Relaxed structures from a DFT study of a free-standing (100) film of 8 cation layers cut from anatase (I41/amd) TiO2; 2×1 cell, with 2 H2O taken up on each face per 72 Å² cell

They can include metastable forms, forms that only their symmetry keeps from distorting, and reference structures, such as a clean host or a free molecule. Many lattices were held, and may come from another functional. Learned potentials proposed many of the starting structures, and made any amorphous part.

A film (8 H, 68 O and 32 Ti atoms), relaxed in r2SCAN+rVV10:
108
Lattice="7.5494 0 0 0 9.5298 0 0 0 32.3" pbc="T T F"
H 2.919 9.07 7.031
H 6.711 9.068 7.025
O 0.01 9.194 7.467
O 3.77 9.194 7.467
H 0.067 6.796 8.804
H 3.839 6.796 8.804
Ti 0.033 9.431 9.278
Ti 3.807 9.431 9.277
O 1.892 0.274 9.402
O 5.667 0.274 9.394
O 0.006 1.909 9.402
O 3.78 1.909 9.402
O 1.889 4.104 9.539
O 5.664 4.104 9.539
O 0.008 7.441 9.514
O 3.785 7.441 9.513
Ti 1.893 2.294 9.746
Ti 5.667 2.294 9.745
Ti 1.887 4.658 11.315
Ti 5.662 4.658 11.315
O 0 5.058 11.372
O 3.774 5.058 11.372
O 1.887 6.626 11.431
O 5.662 6.626 11.433
O 3.763 9.012 11.359
O 7.535 9.012 11.359
O 1.889 2.596 11.491
O 5.663 2.595 11.49
Ti 3.772 7.054 11.482
Ti 7.547 7.054 11.482
Ti 3.77 9.446 13.189
Ti 7.544 9.446 13.189
O 1.883 0.31 13.283
O 5.658 0.31 13.285
O 1.885 4.255 13.289
O 5.66 4.255 13.289
O 0.002 7.483 13.312
O 3.775 7.483 13.312
O 3.772 1.896 13.369
O 7.546 1.896 13.369
Ti 1.884 2.285 13.456
Ti 5.658 2.285 13.456
Ti 1.886 4.756 15.109
Ti 5.66 4.756 15.109
O 1.885 2.752 15.249
O 5.66 2.752 15.249
O 3.773 5.148 15.158
O 7.548 5.148 15.158
O 1.886 6.728 15.213
O 5.661 6.728 15.212
O 3.771 9.103 15.185
O 7.546 9.103 15.185
Ti 3.773 7.144 15.275
Ti 7.548 7.144 15.275
Ti 3.773 0.001 17.024
Ti 7.547 0.001 17.024
O 1.885 4.394 17.048
O 5.66 4.394 17.048
O 1.886 0.417 17.086
O 5.66 0.418 17.085
O 3.773 1.997 17.14
O 7.548 1.997 17.14
O 3.772 7.572 17.113
O 7.546 7.572 17.113
Ti 1.886 2.389 17.188
Ti 5.661 2.389 17.188
Ti 1.884 4.861 18.842
Ti 5.659 4.861 18.842
O 3.772 5.25 18.929
O 7.547 5.25 18.929
O 1.886 2.891 19.009
O 5.66 2.891 19.008
O 1.884 6.836 19.014
O 5.658 6.835 19.016
O 0 9.192 18.987
O 3.777 9.192 18.987
Ti 3.77 7.23 19.11
Ti 7.545 7.23 19.11
Ti 3.772 0.093 20.816
Ti 7.547 0.093 20.817
O 5.664 4.55 20.807
O 1.889 4.551 20.808
O 1.888 0.521 20.866
O 5.662 0.52 20.868
O 0.001 2.088 20.925
O 3.775 2.088 20.925
O 3.762 7.664 20.939
O 7.54 7.664 20.939
Ti 1.888 2.489 20.983
Ti 5.663 2.488 20.984
Ti 1.894 4.853 22.553
Ti 5.669 4.853 22.552
O 1.891 3.043 22.759
O 5.666 3.042 22.759
O 0.012 9.235 22.785
O 3.784 9.235 22.784
O 0.007 5.237 22.896
O 3.782 5.237 22.896
O 1.894 6.872 22.905
O 5.668 6.873 22.896
Ti 0.035 7.245 23.022
Ti 3.81 7.245 23.02
H 0.058 0.351 23.495
H 3.837 0.351 23.494
O 3.789 7.483 24.831
O 7.546 7.482 24.831
H 2.942 7.611 25.275
H 6.694 7.607 25.267

A film (8 H, 68 O and 32 Ti atoms), relaxed in r2SCAN+rVV10:
108
Lattice="7.5494 0 0 0 9.5298 0 0 0 32.3" pbc="T T F"
H 5.081 2.76 6.998
H 0.807 2.686 7.174
O 1.706 2.585 7.515
O 5.874 2.592 7.518
H 1.924 4.997 8.773
H 5.827 4.99 8.789
O 3.79 1.999 9.35
Ti 1.918 2.366 9.308
Ti 5.716 2.36 9.337
O 1.898 0.358 9.42
O 5.679 0.358 9.426
O 0.01 1.999 9.546
O 1.927 4.372 9.502
O 5.654 4.373 9.506
O 0.009 7.689 9.607
O 3.785 7.702 9.603
Ti 0.015 9.501 9.782
Ti 3.786 9.505 9.764
O 1.92 2.832 11.386
O 5.618 2.832 11.387
Ti 1.897 4.775 11.449
O 0.007 5.201 11.398
O 3.781 5.214 11.432
Ti 0.008 7.17 11.399
Ti 3.781 7.18 11.403
Ti 5.664 4.779 11.451
O 1.895 6.781 11.453
O 5.668 6.781 11.454
O 0.011 9.233 11.53
O 3.781 9.259 11.52
Ti 1.891 2.408 13.243
Ti 5.664 2.407 13.249
O 0.003 2.026 13.295
O 3.777 2.027 13.331
O 1.881 4.402 13.301
O 5.686 4.401 13.302
O 1.891 0.44 13.397
O 5.667 0.44 13.396
O 0.005 7.616 13.374
O 3.78 7.623 13.365
Ti 0.004 0.029 13.473
Ti 3.778 0.034 13.47
O 1.885 2.823 15.204
O 5.67 2.823 15.205
Ti 1.892 4.773 15.18
Ti 5.667 4.774 15.181
O 0.005 5.198 15.196
O 3.78 5.195 15.178
O 1.894 6.777 15.258
O 5.666 6.777 15.258
Ti 0.006 7.164 15.264
Ti 3.78 7.166 15.264
O 0.005 9.179 15.294
O 3.78 9.176 15.292
O 0.005 2.013 17.111
O 3.78 2.012 17.105
Ti 1.893 2.4 17.101
Ti 5.668 2.4 17.103
O 1.899 4.413 17.072
O 5.662 4.412 17.072
Ti 0.005 0.009 17.186
Ti 3.78 0.008 17.183
O 1.893 0.431 17.179
O 5.667 0.431 17.179
O 0.003 7.59 17.163
O 3.778 7.588 17.16
Ti 1.892 4.8 18.892
Ti 5.666 4.8 18.892
O 1.893 2.857 18.996
O 5.667 2.857 18.996
O 0.005 5.208 18.962
O 3.779 5.208 18.968
O 1.891 6.795 19.054
O 5.665 6.794 19.054
Ti 0.003 7.175 19.122
Ti 3.777 7.175 19.123
O 0.009 9.169 19.066
O 3.784 9.168 19.064
O 1.895 4.485 20.837
O 5.674 4.485 20.837
Ti 0.005 0.013 20.918
Ti 3.78 0.014 20.917
O 0.008 2.018 20.912
O 3.782 2.018 20.91
O 1.895 0.445 20.952
O 5.669 0.445 20.952
Ti 1.895 2.412 20.961
Ti 5.67 2.412 20.961
O 3.77 7.599 20.982
O 7.545 7.599 20.982
Ti 1.902 4.742 22.588
Ti 5.677 4.742 22.588
O 1.899 2.935 22.757
O 5.672 2.935 22.757
O 0.015 5.127 22.936
O 3.79 5.127 22.934
O 1.901 6.768 22.932
O 5.675 6.769 22.932
O 0.018 9.139 22.865
O 3.792 9.14 22.864
Ti 0.043 7.132 23.053
Ti 3.818 7.132 23.052
H 0.09 0.235 23.592
H 3.865 0.235 23.59
O 0.013 7.352 24.868
O 3.789 7.352 24.868
H 2.936 7.478 25.301
H 6.71 7.478 25.302

A film (8 H, 68 O and 32 Ti atoms), relaxed in r2SCAN+rVV10:
108
Lattice="7.5494 0 0 0 9.5298 0 0 0 32.2" pbc="T T F"
H 1.061 2.697 6.979
H 4.83 2.697 6.981
O 1.913 2.576 7.415
O 5.683 2.576 7.415
H 1.988 4.99 8.69
H 5.762 4.99 8.69
Ti 1.94 2.358 9.23
Ti 5.714 2.358 9.23
O 1.911 0.353 9.347
O 5.685 0.353 9.347
O 0.022 1.995 9.35
O 3.797 1.995 9.352
O 1.913 4.365 9.417
O 5.688 4.365 9.417
O 0.019 7.692 9.526
O 3.793 7.692 9.526
Ti 0.022 9.498 9.694
Ti 3.797 9.498 9.694
O 1.89 2.826 11.301
O 5.666 2.826 11.301
O 0.015 5.202 11.33
O 3.79 5.202 11.329
Ti 0.015 7.169 11.322
Ti 3.79 7.169 11.322
Ti 1.901 4.77 11.365
Ti 5.675 4.77 11.365
O 1.902 6.775 11.373
O 5.677 6.775 11.373
O 0.017 9.242 11.446
O 3.792 9.241 11.446
O 0.011 2.022 13.229
O 3.785 2.022 13.228
Ti 1.898 2.403 13.161
Ti 5.673 2.403 13.161
O 1.904 4.397 13.217
O 5.679 4.397 13.217
O 1.899 0.436 13.318
O 5.674 0.436 13.318
O 0.012 7.614 13.288
O 3.787 7.614 13.288
Ti 0.011 0.028 13.391
Ti 3.785 0.028 13.391
O 1.898 2.817 15.121
O 5.673 2.817 15.121
Ti 1.9 4.765 15.098
Ti 5.675 4.765 15.098
O 0.013 5.189 15.103
O 3.787 5.189 15.103
O 1.899 6.769 15.177
O 5.674 6.769 15.177
Ti 0.012 7.157 15.181
Ti 3.787 7.157 15.181
O 0.013 9.17 15.211
O 3.788 9.17 15.211
O 0.012 2.004 17.023
O 3.787 2.004 17.024
Ti 1.9 2.392 17.019
Ti 5.675 2.392 17.019
O 1.9 4.405 16.989
O 5.675 4.405 16.989
Ti 0.012 0 17.103
Ti 3.787 0 17.103
O 1.9 0.423 17.097
O 5.675 0.424 17.097
O 0.009 7.581 17.079
O 3.784 7.581 17.079
Ti 1.898 4.792 18.81
Ti 5.672 4.792 18.81
O 1.899 2.849 18.913
O 5.674 2.849 18.913
O 0.011 5.2 18.883
O 3.786 5.2 18.883
O 1.897 6.786 18.972
O 5.672 6.786 18.972
Ti 0.009 7.167 19.04
Ti 3.783 7.167 19.04
O 0.016 9.16 18.983
O 3.79 9.16 18.983
Ti 0.012 0.005 20.836
Ti 3.786 0.005 20.836
O 0.014 2.009 20.828
O 3.789 2.009 20.828
O 1.904 4.476 20.755
O 5.679 4.476 20.755
O 1.901 0.436 20.87
O 5.676 0.436 20.87
Ti 1.902 2.404 20.878
Ti 5.677 2.404 20.878
O 0.002 7.59 20.899
O 3.776 7.59 20.899
Ti 1.908 4.732 22.507
Ti 5.683 4.732 22.507
O 1.904 2.925 22.675
O 5.679 2.925 22.675
O 1.907 6.759 22.849
O 5.682 6.759 22.849
O 0.025 9.129 22.783
O 3.8 9.129 22.783
O 0.021 5.117 22.855
O 3.796 5.117 22.855
Ti 0.049 7.122 22.97
Ti 3.824 7.122 22.97
H 0.09 0.225 23.51
H 3.866 0.225 23.51
O 0.02 7.341 24.785
O 3.796 7.342 24.785
H 2.944 7.463 25.221
H 6.717 7.463 25.22
